Relaxed structures: amorphous Si44Y28Mg20Ti8 oxynitride with 17% N

A learned potential made each cell by melting and quenching, and set its density. DFT then relaxed only the atoms.

A cell of the glass (Mg6N8O40Si14Ti3Y8), relaxed in r2SCAN:
79
Lattice="10.0281 0 0 0 10.0281 0 0 0 10.0281" pbc="T T T"
Mg 2.184 2.115 0.135
O 0.391 3.011 0.286
Y 5.343 4.409 0.308
Y 9.832 9.211 0.352
Mg 5.268 0.954 0.618
O 1.687 0.315 0.886
Si 5.073 7.783 1.085
O 0.303 5.46 1.196
O 4.194 6.418 1.186
O 3.806 2.077 1.311
Y 8.38 2.746 1.315
Mg 2.243 6.166 1.259
O 4.011 9.034 1.387
Y 8.213 6.358 1.639
O 6.472 9.946 1.627
O 1.511 7.995 1.834
Si 2.466 9.334 1.907
O 6.92 4.504 2.025
O 6.258 7.426 2.134
O 8.789 8.604 2.326
O 4.063 4.249 2.47
Si 7.507 9.591 2.781
O 8.353 1.011 2.886
Si 3.742 2.702 2.866
O 9.315 3.16 3.282
Y 5.44 5.669 3.349
O 2.624 9.799 3.45
O 2.241 2.742 3.556
O 9.254 5.983 3.551
Mg 0.304 7.71 3.695
N 4.8 1.858 3.91
Si 8.722 1.96 4.205
O 1.778 6.323 4.21
Y 0.768 4.345 4.343
O 6.874 9.33 4.257
O 4.194 7.258 4.577
Y 4.687 9.576 4.623
Mg 1.915 1.178 4.675
O 7.319 2.356 4.91
O 6.971 6.422 4.876
Si 5.723 2.707 5.044
O 5.415 4.3 5.126
Si 8.58 6.177 5.072
N 9.914 1.269 5.193
Si 2.775 6.924 5.325
O 9.204 7.672 5.374
N 9.099 4.769 5.826
O 2.027 8.291 5.875
Mg 7.549 8.496 6.087
N 3.234 0.555 6.38
O 5.383 2.198 6.584
O 3.168 5.949 6.561
Y 5.574 6.001 6.621
O 5.48 8.431 6.631
Si 9.49 0.963 6.799
O 1.292 3.841 6.829
Si 2.163 9.427 7.061
O 8.106 0.105 7.163
Si 9.679 4.013 7.194
O 7.551 6.755 7.421
O 0.705 0.049 7.513
Si 4.202 1.505 7.476
N 8.987 2.43 7.606
Ti 2.898 4.435 7.905
O 4.729 4.742 8.227
Ti 4.759 8.888 8.245
O 3.223 2.486 8.364
O 2.872 8.738 8.353
Ti 7.537 1.502 8.534
N 5.19 0.609 8.589
N 9.521 5.011 8.598
Si 8.279 6.225 8.745
N 2.232 4.862 9.528
O 5.563 7.962 9.578
O 8.931 7.427 9.666
O 6.622 2.565 9.837
O 7.174 5.571 9.75
O 8.548 0.847 9.88
Si 0.571 4.584 9.875

A cell of the glass (Mg6N8O41Si14Ti2Y10), relaxed in r2SCAN:
81
Lattice="10.1577 0 0 0 10.1577 0 0 0 10.1577" pbc="T T T"
O 1.437 2.623 0.113
Y 2.21 6.711 0.052
Mg 8.986 5.75 0.232
Y 7.898 8.793 0.252
O 7.296 4.725 0.363
Mg 5.339 5.822 0.528
Y 3.726 2.715 0.656
O 2.797 0.575 1.111
N 1.294 8.541 1.22
O 3.475 5.412 1.329
O 6.056 9.799 1.341
O 6.304 7.261 1.495
O 9.138 7.265 1.491
O 3.871 8.371 1.8
Si 2.573 9.371 1.95
Mg 7.471 3.38 1.951
Si 5.473 8.479 2.121
Mg 0.784 2.506 2.18
O 5.327 2.889 2.174
O 9.506 3.908 2.269
Si 0.322 7.638 2.363
Mg 5.954 1.062 2.728
O 2.515 3.48 2.688
N 1.112 6.021 2.664
Si 2.693 5.165 2.778
O 7.736 1.716 2.901
Si 10.018 4.988 3.406
O 2.323 9.597 3.554
N 0.148 1.18 3.692
O 5.695 8.689 3.719
N 10.007 8.471 3.761
O 8.673 5.711 3.949
O 4.507 1.105 4.015
Ti 4.189 2.91 4.078
Si 8.648 1.379 4.194
N 3.574 5.475 4.168
Si 0.759 9.83 4.273
Y 7.823 7.782 4.383
O 0.652 4.351 4.697
O 7.927 0.098 4.975
N 5.527 3.7 5.121
O 6.303 6.22 5.079
O 8.729 2.642 5.242
Si 4.929 5.355 5.202
Y 4.043 9.392 5.191
O 3.019 2.745 5.56
Y 0.86 2.352 5.838
Y 7.755 4.512 5.812
N 1.132 0.078 5.912
O 2.181 7.919 5.947
Y 1.907 5.698 6.082
O 7.885 8.198 6.589
O 5.484 0.418 6.65
N 4.238 5.467 6.785
O 9.281 5.95 6.75
Ti 7.216 10.041 6.897
Si 1.432 8.962 6.994
O 4.504 8.211 7.088
Y 4.49 3.143 7.241
Si 8.947 7.322 7.52
O 8.337 1.176 7.568
O 1.554 3.671 7.704
O 0.102 8.279 7.678
O 6.847 3.873 7.779
Si 4.015 6.815 7.788
O 2.394 6.592 8.102
O 2.228 9.531 8.35
O 6.814 9.512 8.673
Y 4.611 9.781 8.711
O 4.151 1.693 8.896
O 9.468 3.031 8.889
O 8.387 7.106 9.031
Si 8.595 1.669 9.083
Si 0.803 3.655 9.151
Si 6.652 3.746 9.36
O 4.479 7.035 9.362
O 5.066 4.064 9.59
O 0.622 5.137 9.802
Mg 1.226 0.197 9.915
O 7.243 2.257 9.864
O 9.329 0.503 9.956

A cell of the glass (Mg7N9O41Si14Ti3Y9), relaxed in r2SCAN:
83
Lattice="10.1896 0 0 0 10.1896 0 0 0 10.1896" pbc="T T T"
O 10.126 4.466 0.009
Y 9.978 8.093 0.086
O 3.887 8.721 0.249
Si 8.543 4.182 0.441
O 5.515 6.032 0.375
N 6.323 10.168 0.542
O 8.483 2.58 0.722
O 1.64 1.845 0.833
Si 4.607 10.088 0.824
O 2.588 4.366 0.898
O 7.842 7.852 0.955
Y 3.489 6.684 1.131
O 9.121 9.948 1.205
Si 7.578 9.412 1.44
Mg 9.956 1.476 1.495
Ti 3.161 2.633 1.639
O 5.032 2.904 1.637
O 1.263 7.284 1.632
O 8.29 5.154 1.738
Mg 6.693 6.509 1.964
O 4.132 0.271 2.344
O 4.994 7.634 2.63
O 7.219 9.413 3.059
Si 1.214 6.749 3.177
Si 8.944 5.191 3.301
O 5.661 5.239 3.399
O 10.018 1.366 3.547
N 2.948 2.883 3.505
N 0.409 5.286 3.452
Mg 5.241 9.423 3.64
N 2.78 6.198 3.67
O 8.523 3.668 3.787
Y 5.293 3.194 3.885
O 8.083 6.438 3.894
Ti 4.635 6.559 4.065
O 0.642 8.028 4.053
Si 9.512 2.582 4.502
Ti 2.134 4.346 4.501
Y 8.706 8.572 4.545
Y 1.929 0.884 4.624
O 3.406 9.19 4.98
O 0.703 3.074 5.209
N 5.649 1.384 5.391
N 5.521 7.564 5.442
O 8.476 2.104 5.696
Mg 1.645 8.048 5.766
N 3.378 4.436 5.952
O 7.642 9.859 6.023
O 6.061 4.217 6.076
Mg 7.02 6.015 6.07
Si 7.166 1.194 6.183
Si 4.343 8.504 6.203
O 0.551 9.734 6.172
O 8.515 7.477 6.445
O 2.925 1.264 6.461
O 0.85 6.461 6.615
Si 4.543 1.079 6.676
O 8.805 5.003 6.754
Si 4.717 4.005 6.945
O 3.213 7.624 7.053
Si 9.527 6.402 7.194
N 4.833 9.709 7.37
Mg 2.484 5.731 7.505
O 4.643 2.461 7.694
Si 0.26 10.121 7.748
O 7.218 1.599 7.791
Y 8.878 3.158 7.792
O 0.21 1.556 7.948
Y 7.178 8.758 7.918
O 6.541 6.689 8.115
O 4.776 4.854 8.362
O 1.79 3.936 8.515
O 9.201 9.416 8.488
Mg 3.29 8.835 8.624
O 1.568 9.719 8.681
Y 2.305 1.817 8.762
O 9.469 6.701 8.765
Si 6.118 5.521 9.149
N 7.339 4.307 9.42
O 2.069 6.278 9.48
Y 6.195 2.163 9.94
Si 1.529 4.777 9.881
O 4.071 1.168 10.053

A cell of the glass (Mg6N8O40Si14Ti3Y8), relaxed in r2SCAN:
79
Lattice="10.0281 0 0 0 10.0281 0 0 0 10.0281" pbc="T T T"
O 7.282 1.448 0.042
Y 8.671 3.283 0.09
Y 3.694 7.065 0.101
Si 0.816 5.357 0.26
Si 0.398 0.83 0.425
Ti 3.449 0.908 0.401
O 2.435 5.133 0.395
O 0.221 6.874 0.441
N 4.814 2.228 0.844
O 3.659 9.162 1.191
O 1.801 0.995 1.267
Si 6.715 5.425 1.273
O 0.009 4.51 1.39
O 5.231 5.955 1.542
O 7.275 9.056 1.478
O 9.38 1.177 1.614
O 6.914 3.784 1.568
Si 5.738 2.761 2.218
O 7.753 6.297 2.167
O 2.971 7.003 2.26
Ti 7.966 0.368 2.636
Si 3.353 8.513 2.722
Mg 3.695 5.252 2.843
O 6.471 1.482 2.964
Ti 6.722 7.878 2.99
Mg 1.232 1.062 3.304
O 5.07 3.744 3.296
O 4.886 8.434 3.429
Y 9.764 5.461 3.491
N 2.191 9.247 3.676
O 2.692 2.221 3.839
O 8.453 3.839 3.925
N 7.737 9.093 3.966
O 9.283 1.27 4.088
O 1.881 4.998 4.061
O 6.631 6.719 4.49
Si 8.767 2.57 4.914
Mg 6.232 0.582 5.032
Y 6.375 4.591 5.029
O 4.217 5.552 5.034
Si 3.046 1.878 5.35
Si 2.759 4.92 5.405
Mg 4.969 7.533 5.361
Si 2.122 9.228 5.354
O 9.181 5.884 5.553
O 4.493 1.221 5.72
N 7.2 2.418 5.659
N 1.91 0.764 5.994
O 9.893 2.895 6.067
Y 8.062 7.67 6.061
O 0.848 8.288 6.08
O 2.952 3.437 6.177
N 3.317 8.299 6.249
O 6.16 8.961 6.323
O 2.081 5.771 6.653
O 6.626 5.871 7.024
Si 2.043 7.434 6.978
Mg 9.545 4.639 7.058
Mg 4.539 9.792 7.154
Si 7.343 2.254 7.326
Y 0.263 1.018 7.442
O 8.035 0.769 7.592
O 8.226 3.436 8.003
O 5.869 2.457 8.108
O 8.929 7.686 8.226
Si 6.042 5.993 8.521
Y 2.855 3.916 8.554
N 1.856 7.602 8.619
O 4.551 5.309 8.664
O 0.518 4.704 8.813
O 2.924 1.692 8.907
O 5.134 0.209 9.127
O 5.803 7.519 9.059
Si 0.274 7.925 9.172
Y 7.432 9.199 9.254
O 0.318 2.07 9.391
Si 5.782 1.665 9.537
N 10.009 9.542 9.54
O 7.089 5.355 9.689

A cell of the glass (Mg6N8O41Si14Ti2Y10), relaxed in r2SCAN:
81
Lattice="10.1577 0 0 0 10.1577 0 0 0 10.1577" pbc="T T T"
Si 2.883 2.247 0.126
O 3.376 5.156 0.099
O 7.54 5.89 0.432
Si 6.833 7.378 0.436
N 1.53 3.257 0.47
O 2.741 0.763 0.689
Si 5.714 1.776 0.689
O 0.931 5.988 0.672
O 1.77 8.538 0.686
O 9.835 1.225 0.801
O 4.333 2.743 0.77
Si 10 2.873 0.838
O 5.322 7.222 1.084
O 6.771 2.91 1.179
Si 1.516 7.23 1.594
O 7.748 8.14 1.596
Y 3.992 9.027 1.631
O 5.626 0.465 1.653
Mg 1.165 0.328 1.789
N 9.62 3.829 2.208
Y 4.284 5.188 2.253
Y 8.807 6.033 2.258
O 2.917 6.973 2.358
O 0.325 7.521 2.641
O 6.77 5.237 3.123
Mg 6.896 3.115 3.161
Y 7.161 9.621 3.224
O 2.309 9.646 3.33
O 2.358 4.538 3.422
Ti 0.782 3.547 3.539
N 1.005 1.726 3.603
O 7.7 1.471 3.729
O 5.193 8.784 3.775
O 4.935 3.24 3.914
Si 2.026 0.659 4.506
O 9.071 6.071 4.475
O 4.818 5.889 4.558
Si 6.439 5.589 4.689
Y 1.103 7.945 4.668
Mg 2.957 5.516 5.079
O 8.309 9.286 5.141
Y 9.148 1.286 5.255
Si 4.206 2.719 5.257
O 9.938 3.649 5.257
O 3.158 7.641 5.332
Ti 4.908 7.879 5.277
N 3.299 1.309 5.444
O 6.732 6.992 5.486
N 7.28 4.341 5.588
Si 8.958 4.916 5.586
N 0.906 9.991 5.56
O 1.254 5.978 5.834
O 3.375 3.912 6.151
O 5.4 2.441 6.434
Si 6.78 3.253 6.846
O 5.404 8.962 6.872
O 7.895 2.12 7.04
Y 8.224 8.045 6.967
O 9.241 5.631 7.072
Si 0.761 0.199 7.211
Mg 1.764 3.102 7.254
O 0.399 1.779 7.371
Si 0.732 6.007 7.365
Y 4.222 0.642 7.676
O 4.608 6.667 7.748
O 9.464 9.768 7.801
O 0.682 7.521 7.886
O 2.13 10.036 7.976
O 6.376 4.063 8.206
Y 4.208 4.657 8.235
N 1.596 4.903 8.305
Si 5.277 8.041 8.311
O 3.204 2.448 8.655
Mg 2.157 8.398 8.934
Y 8.509 1.221 8.987
N 6.835 7.99 8.968
O 4.154 8.882 9.163
O 6.092 1.31 9.318
O 9.088 3.253 9.675
Mg 7.412 4.155 9.889
Si 1.784 4.843 9.993

A cell of the glass (Mg7N8O39Si14Ti2Y8), relaxed in r2SCAN:
78
Lattice="9.9861 0 0 0 9.9861 0 0 0 9.9861" pbc="T T T"
Si 8.75 6.497 0.032
O 9.494 2.681 0.751
O 7.212 4.161 0.778
Si 4.786 7.667 0.789
N 4.438 6.022 0.997
O 6.7 1.149 1.217
N 1.509 5.392 1.251
Si 3.144 0.216 1.351
O 3.558 8.599 1.457
N 1.537 0.57 1.632
O 8.555 6.485 1.635
O 6.066 8.235 1.613
Si 3.115 5.471 1.889
Y 5.389 2.819 1.966
O 8.911 9.39 2.006
Y 1.07 2.879 2.224
O 3.369 3.833 2.338
O 4.174 0.93 2.43
Ti 7.814 1 2.722
Mg 7.648 8.016 2.673
Si 0.338 9.927 2.652
Mg 7.706 4.787 2.762
Mg 5.204 9.335 3.038
Y 0.518 6.526 3.171
O 9.675 1.322 3.327
O 7.19 2.651 3.328
O 9.536 4.282 3.363
N 2.8 6.202 3.424
O 5.763 4.735 3.778
O 0.739 8.786 3.768
O 6.96 9.818 3.883
O 7.761 6.628 4.151
O 5.003 7.788 4.202
O 1.578 3.264 4.482
Y 3.545 4.153 4.573
Si 3.6 7.094 4.603
Si 0.206 4.039 4.888
Ti 6.221 6.125 5.024
O 4.664 2.348 5.219
Mg 6.675 3.073 5.229
O 0.495 5.636 5.224
O 4.212 5.937 5.673
O 2.744 7.941 5.655
Mg 1.246 9.139 5.745
Mg 6.802 9.736 6.148
O 2.502 0.73 6.197
N 9.305 3.576 6.214
O 6.889 4.92 6.181
Si 3.959 1.4 6.35
O 7.493 1.596 6.286
O 6.434 7.546 6.697
Y 8.902 5.76 6.8
O 9.857 7.869 6.886
O 5.062 0.413 6.983
Si 8.719 2.261 7.116
O 9.858 1.236 7.584
O 3.528 2.497 7.57
Y 3.545 7.086 7.616
O 4.322 5.038 8.216
O 1.846 8.886 8.237
Si 0.714 7.733 8.275
Si 6.54 7.913 8.294
O 7.262 9.351 8.282
Y 1.771 1.055 8.444
N 1.583 6.263 8.375
O 7.944 2.859 8.522
Si 3.724 3.644 8.719
O 7.346 6.609 9.073
N 5.054 8.054 9.107
Y 5.759 0.678 9.193
O 2.139 3.707 9.255
N 9.421 5.016 9.376
Si 1.225 5.134 9.578
O 9.667 7.75 9.564
O 4.879 3.117 9.746
Mg 5.751 5.1 9.67
O 3.58 0.719 9.842
Si 8.508 3.584 9.887
